Relaxed structures from a DFT study of ZrCl4 adsorbed on Si-terminated ZrSi2(021) (axes c < a < b)

They can include metastable forms and reference structures, such as a clean host or a free molecule. Learned potentials proposed many of the starting structures, and made any amorphous part.

A slab (Cl4Si36Zr19), relaxed in rev-vdW-DF2 with the first 30 atoms held:
59
Lattice="9.9472 0 0 -3.7619 9.2084 0 0 0 25" pbc="T T F"
Si 2.498 0.55 6
Si 4.559 3.619 6
Si 6.621 6.689 6
Si 7.399 1.712 6.352
Si -0.487 4.781 6.352
Si 1.575 7.851 6.352
Zr 9.669 0.187 7.045
Zr 1.783 3.256 7.045
Zr 3.845 6.326 7.045
Zr 4.782 1.242 7.301
Zr 6.844 4.311 7.301
Zr -1.041 7.381 7.301
Si -0.833 2.787 7.994
Si 1.229 5.856 7.994
Si 3.291 8.926 7.994
Si 2.007 0.879 8.345
Si 4.068 3.949 8.345
Si 6.13 7.018 8.345
Si 5.917 2.707 9.291
Si -1.969 5.777 9.291
Si 0.093 8.846 9.291
Si 8.756 0.8 9.642
Si 0.871 3.869 9.642
Si 2.932 6.939 9.642
Zr 3.141 2.345 10.335
Zr 5.202 5.414 10.335
Zr -2.683 8.484 10.335
Zr 6.14 0.33 10.591
Zr 8.202 3.4 10.591
Zr 0.316 6.469 10.591
Si 0.507 1.864 11.273
Si 2.566 4.959 11.299
Si 4.652 8.034 11.273
Si 5.401 3.054 11.637
Si -2.468 6.15 11.675
Si -0.441 9.167 11.674
Si 7.219 1.832 12.58
Si -0.637 4.922 12.623
Si 1.387 7.936 12.625
Si 2.215 2.977 12.924
Si 4.268 6.034 12.925
Si -3.533 9.054 13.092
Zr 4.536 1.415 13.601
Zr 6.59 4.473 13.601
Zr -0.403 2.476 13.838
Zr -1.265 7.531 13.784
Zr 3.74 8.644 13.838
Zr 1.689 5.545 14.047
Si 3.949 4.029 14.349
Si 1.875 1.151 14.527
Si 5.83 7.037 14.529
Si 7.008 1.973 14.918
Si -0.97 4.93 14.952
Si 1.254 8.24 14.954
Cl -1.962 8.002 16.417
Cl 2.103 5.271 16.709
Zr 0.059 6.639 17.02
Cl -1.141 5.126 18.378
Cl 0.999 8.319 18.388

A slab (Cl4Si36Zr19), relaxed in rev-vdW-DF2 with the first 30 atoms held:
59
Lattice="9.9472 0 0 -3.7619 9.2084 0 0 0 25" pbc="T T F"
Si 2.498 0.55 6
Si 4.559 3.619 6
Si 6.621 6.689 6
Si 7.399 1.712 6.352
Si -0.487 4.781 6.352
Si 1.575 7.851 6.352
Zr 9.669 0.187 7.045
Zr 1.783 3.256 7.045
Zr 3.845 6.326 7.045
Zr 4.782 1.242 7.301
Zr 6.844 4.311 7.301
Zr -1.041 7.381 7.301
Si -0.833 2.787 7.994
Si 1.229 5.856 7.994
Si 3.291 8.926 7.994
Si 2.007 0.879 8.345
Si 4.068 3.949 8.345
Si 6.13 7.018 8.345
Si 5.917 2.707 9.291
Si -1.969 5.777 9.291
Si 0.093 8.846 9.291
Si 8.756 0.8 9.642
Si 0.871 3.869 9.642
Si 2.932 6.939 9.642
Zr 3.141 2.345 10.335
Zr 5.202 5.414 10.335
Zr -2.683 8.484 10.335
Zr 6.14 0.33 10.591
Zr 8.202 3.4 10.591
Zr 0.316 6.469 10.591
Si 0.508 1.886 11.275
Si 2.571 4.954 11.303
Si 4.634 8.024 11.303
Si -0.399 9.176 11.641
Si 5.423 3.058 11.661
Si -2.48 6.101 11.661
Si 7.245 1.8 12.581
Si -0.628 4.889 12.581
Si 1.442 7.94 12.586
Si 2.252 2.938 13.017
Si -3.569 9.081 13.017
Si 4.325 6.002 13.055
Zr 4.587 1.37 13.607
Zr -1.235 7.512 13.606
Zr 6.649 4.442 13.704
Zr -0.393 2.49 13.876
Zr 1.689 5.569 14.006
Zr 3.73 8.606 14.006
Si 1.833 0.995 14.537
Si 3.958 3.94 14.458
Si 6.095 7.122 14.46
Si 7.034 1.962 14.904
Si -0.858 5.022 14.904
Si 1.122 8.154 14.898
Zr 4.434 5.928 16.374
Cl 6.503 4.537 16.498
Cl 1.958 5.471 16.649
Cl 3.92 8.392 16.651
Cl 4.573 5.832 18.739

A slab (Cl4Si36Zr19), relaxed in rev-vdW-DF2 with the first 30 atoms held:
59
Lattice="9.9472 0 0 -3.7619 9.2084 0 0 0 25" pbc="T T F"
Si 2.498 0.55 6
Si 4.559 3.619 6
Si 6.621 6.689 6
Si 7.399 1.712 6.352
Si -0.487 4.781 6.352
Si 1.575 7.851 6.352
Zr 9.669 0.187 7.045
Zr 1.783 3.256 7.045
Zr 3.845 6.326 7.045
Zr 4.782 1.242 7.301
Zr 6.844 4.311 7.301
Zr -1.041 7.381 7.301
Si -0.833 2.787 7.994
Si 1.229 5.856 7.994
Si 3.291 8.926 7.994
Si 2.007 0.879 8.345
Si 4.068 3.949 8.345
Si 6.13 7.018 8.345
Si 5.917 2.707 9.291
Si -1.969 5.777 9.291
Si 0.093 8.846 9.291
Si 8.756 0.8 9.642
Si 0.871 3.869 9.642
Si 2.932 6.939 9.642
Zr 3.141 2.345 10.335
Zr 5.202 5.414 10.335
Zr -2.683 8.484 10.335
Zr 6.14 0.33 10.591
Zr 8.202 3.4 10.591
Zr 0.316 6.469 10.591
Si 0.498 1.887 11.251
Si 2.574 4.969 11.286
Si 4.627 8.03 11.253
Si -2.457 6.108 11.643
Si 5.422 3.022 11.66
Si -0.369 9.172 11.674
Si 7.255 1.809 12.575
Si -0.617 4.874 12.568
Si 1.447 7.915 12.579
Si 2.239 2.969 12.951
Si 4.376 6.066 12.977
Si -3.613 9.002 12.993
Zr 6.677 4.446 13.597
Zr -1.227 7.468 13.648
Zr 4.621 1.363 13.768
Zr -0.364 2.487 13.825
Zr 3.744 8.623 13.864
Zr 1.676 5.516 13.969
Si 1.939 0.878 14.227
Si 4.028 4.051 14.281
Si 5.972 7.126 14.584
Si 7.097 1.963 14.916
Si -0.907 5.01 14.892
Si 1.252 8.051 14.913
Cl 0.995 1.813 16.147
Zr 3.262 3.437 16.622
Cl 4.23 1.203 16.817
Cl 1.581 5.181 16.848
Cl 4.905 4.523 17.887

A slab (Cl4Si36Zr19), relaxed in rev-vdW-DF2 with the first 30 atoms held:
59
Lattice="9.9472 0 0 -3.7619 9.2084 0 0 0 25" pbc="T T F"
Si 2.498 0.55 6
Si 4.559 3.619 6
Si 6.621 6.689 6
Si 7.399 1.712 6.352
Si -0.487 4.781 6.352
Si 1.575 7.851 6.352
Zr 9.669 0.187 7.045
Zr 1.783 3.256 7.045
Zr 3.845 6.326 7.045
Zr 4.782 1.242 7.301
Zr 6.844 4.311 7.301
Zr -1.041 7.381 7.301
Si -0.833 2.787 7.994
Si 1.229 5.856 7.994
Si 3.291 8.926 7.994
Si 2.007 0.879 8.345
Si 4.068 3.949 8.345
Si 6.13 7.018 8.345
Si 5.917 2.707 9.291
Si -1.969 5.777 9.291
Si 0.093 8.846 9.291
Si 8.756 0.8 9.642
Si 0.871 3.869 9.642
Si 2.932 6.939 9.642
Zr 3.141 2.345 10.335
Zr 5.202 5.414 10.335
Zr -2.683 8.484 10.335
Zr 6.14 0.33 10.591
Zr 8.202 3.4 10.591
Zr 0.316 6.469 10.591
Si 0.508 1.886 11.275
Si 2.572 4.954 11.303
Si 4.633 8.024 11.305
Si -0.399 9.177 11.64
Si 5.422 3.059 11.661
Si -2.482 6.102 11.661
Si 7.245 1.801 12.58
Si -0.628 4.89 12.58
Si 1.441 7.941 12.587
Si 2.253 2.94 13.017
Si -3.569 9.081 13.018
Si 4.325 6.005 13.056
Zr 4.586 1.372 13.605
Zr -1.234 7.513 13.605
Zr 6.648 4.443 13.703
Zr -0.393 2.491 13.875
Zr 1.689 5.57 14.007
Zr 3.729 8.608 14.007
Si 1.833 0.998 14.537
Si 3.957 3.942 14.46
Si 6.097 7.125 14.461
Si 7.033 1.965 14.902
Si -0.858 5.024 14.902
Si 1.121 8.155 14.898
Zr 4.436 5.931 16.37
Cl 6.506 4.544 16.496
Cl 1.958 5.479 16.65
Cl 3.919 8.396 16.648
Cl 4.578 5.84 18.735

A slab (Cl4Si36Zr19), relaxed in rev-vdW-DF2 with the first 30 atoms held:
59
Lattice="9.9472 0 0 -3.7619 9.2084 0 0 0 25" pbc="T T F"
Si 2.498 0.55 6
Si 4.559 3.619 6
Si 6.621 6.689 6
Si 7.399 1.712 6.352
Si -0.487 4.781 6.352
Si 1.575 7.851 6.352
Zr 9.669 0.187 7.045
Zr 1.783 3.256 7.045
Zr 3.845 6.326 7.045
Zr 4.782 1.242 7.301
Zr 6.844 4.311 7.301
Zr -1.041 7.381 7.301
Si -0.833 2.787 7.994
Si 1.229 5.856 7.994
Si 3.291 8.926 7.994
Si 2.007 0.879 8.345
Si 4.068 3.949 8.345
Si 6.13 7.018 8.345
Si 5.917 2.707 9.291
Si -1.969 5.777 9.291
Si 0.093 8.846 9.291
Si 8.756 0.8 9.642
Si 0.871 3.869 9.642
Si 2.932 6.939 9.642
Zr 3.141 2.345 10.335
Zr 5.202 5.414 10.335
Zr -2.683 8.484 10.335
Zr 6.14 0.33 10.591
Zr 8.202 3.4 10.591
Zr 0.316 6.469 10.591
Si 0.51 1.894 11.251
Si 2.563 4.951 11.251
Si 4.638 8.02 11.252
Si 5.42 3.048 11.659
Si -2.488 6.126 11.727
Si -0.41 9.177 11.659
Si 7.246 1.798 12.575
Si 1.438 7.96 12.575
Si -0.693 4.92 12.662
Si 2.187 2.986 12.842
Si 4.27 5.909 13.012
Si -3.494 9.16 13.012
Zr 4.557 1.394 13.608
Zr 6.585 4.358 13.763
Zr -1.182 7.603 13.763
Zr 3.785 8.593 13.808
Zr -0.4 2.502 13.854
Zr 1.656 5.564 13.855
Si 6.108 7.033 14.125
Si 1.911 1.204 14.501
Si 3.731 3.914 14.502
Si 7.045 1.859 14.915
Si 1.305 8.123 14.914
Si -0.804 4.994 15.064
Cl 5.098 7.713 16.178
Cl 5.721 4.373 16.55
Cl -1.521 8.395 16.549
Zr 7.334 6.209 16.61
Cl -1.488 5.452 18.541
